Relaxed surfaces of MnGa (I41/amd)

Miller indices refer to the conventional cell with roughly a = 3.6 Å, c = 8.5 Å. A slab's termination, or an adsorbate's site, needn't be the most stable one. Unless it was free, the lattice is the bulk crystal's, which may come from another functional.

A (001) slab (6 Ga and 6 Mn atoms, net moment 19.5 μB), relaxed in r2SCAN:
12
Lattice="3.65 0 0 0 3.65 0 0 0 24.8528" pbc="T T F"
Mn 0 0 7.139
Ga 1.825 1.825 7.13
Ga 1.825 0 9.242
Mn 0 1.825 9.273
Ga 0 0 11.373
Mn 1.825 1.825 11.364
Mn 1.825 0 13.489
Ga 0 1.825 13.48
Mn 0 0 15.58
Ga 1.825 1.825 15.611
Ga 1.825 0 17.723
Mn 0 1.825 17.714

A (112) slab (10 Ga and 10 Mn atoms, net moment 34.6 μB), relaxed in r2SCAN:
20
Lattice="4.9545 0 0 0 5.1618 0 0 0 23.0923" pbc="T T F"
Ga 0.069 2.509 7.007
Ga 2.546 3.943 7.007
Mn 2.483 1.345 7.102
Mn 0.005 5.107 7.102
Ga 3.608 0.006 9.339
Ga 1.131 1.285 9.339
Mn 3.628 2.6 9.319
Mn 1.151 3.853 9.319
Mn 4.743 1.296 11.546
Ga 2.266 2.573 11.546
Ga 4.743 3.879 11.546
Mn 2.266 5.156 11.546
Ga 0.923 0.006 13.753
Ga 3.4 1.285 13.753
Mn 0.903 2.6 13.773
Mn 3.38 3.853 13.773
Mn 2.049 1.345 15.99
Mn 4.526 5.107 15.99
Ga 4.462 2.509 16.085
Ga 1.985 3.943 16.085

A (114) slab (14 Ga and 14 Mn atoms, net moment 48 μB), relaxed in r2SCAN:
28
Lattice="5.1618 0 0 2.5809 6.6731 0 0 0 24.9119" pbc="T T F"
Ga 2.611 0.289 7.102
Mn 0.031 0.023 7.196
Ga 1.217 2.445 7.844
Mn 3.846 2.382 7.972
Mn 5.158 4.764 8.628
Ga 2.583 4.619 8.725
Mn 1.29 0.359 9.634
Ga 3.861 0.365 9.605
Mn 2.566 2.671 10.443
Ga 5.164 2.722 10.378
Ga 3.861 5.006 11.219
Mn 6.453 5.026 11.199
Mn 5.151 0.692 12.032
Ga 2.578 0.671 12.071
Ga 1.293 3.035 12.841
Mn 3.882 3.014 12.88
Ga 2.591 5.373 13.692
Mn 5.161 5.353 13.713
Mn 1.306 1.035 14.469
Ga 3.869 0.984 14.534
Mn 2.582 3.347 15.278
Ga 5.173 3.341 15.307
Ga 3.869 5.76 16.186
Mn 6.456 5.615 16.284
Mn 5.187 1.324 16.94
Ga 2.654 1.261 17.068
Mn 3.84 3.683 17.716
Ga 6.422 3.417 17.81

A (213) slab (16 Ga and 16 Mn atoms, net moment 54.5 μB), relaxed in r2SCAN:
32
Lattice="4.9545 0 0 1.3445 8.0501 0 0 0 25.228" pbc="T T F"
Ga 1.184 0.638 7.251
Mn 3.609 1.704 7.476
Mn 1.117 3.151 7.794
Ga 3.665 4.295 8.029
Ga 1.184 5.687 8.411
Mn 3.645 6.854 8.769
Mn 4.766 0.017 9.303
Ga 2.292 1.249 9.671
Ga 4.743 2.52 9.962
Mn 2.285 3.772 10.304
Mn 4.757 5.004 10.617
Ga 2.287 6.246 10.979
Ga 4.755 7.473 11.378
Mn 0.915 0.674 11.766
Mn 3.391 1.913 12.101
Ga 0.913 3.15 12.443
Ga 3.406 4.403 12.785
Mn 5.883 5.64 13.127
Mn 3.404 6.879 13.462
Ga 4.519 0.081 13.85
Ga 2.033 1.307 14.249
Mn 4.517 2.549 14.611
Mn 2.034 3.781 14.924
Ga 4.531 5.033 15.266
Ga 2.027 6.305 15.557
Mn 4.508 7.536 15.925
Mn 0.674 0.699 16.459
Ga 3.135 1.866 16.817
Ga 0.655 3.258 17.199
Mn 3.202 4.403 17.434
Mn 5.665 5.849 17.752
Ga 3.135 6.915 17.977
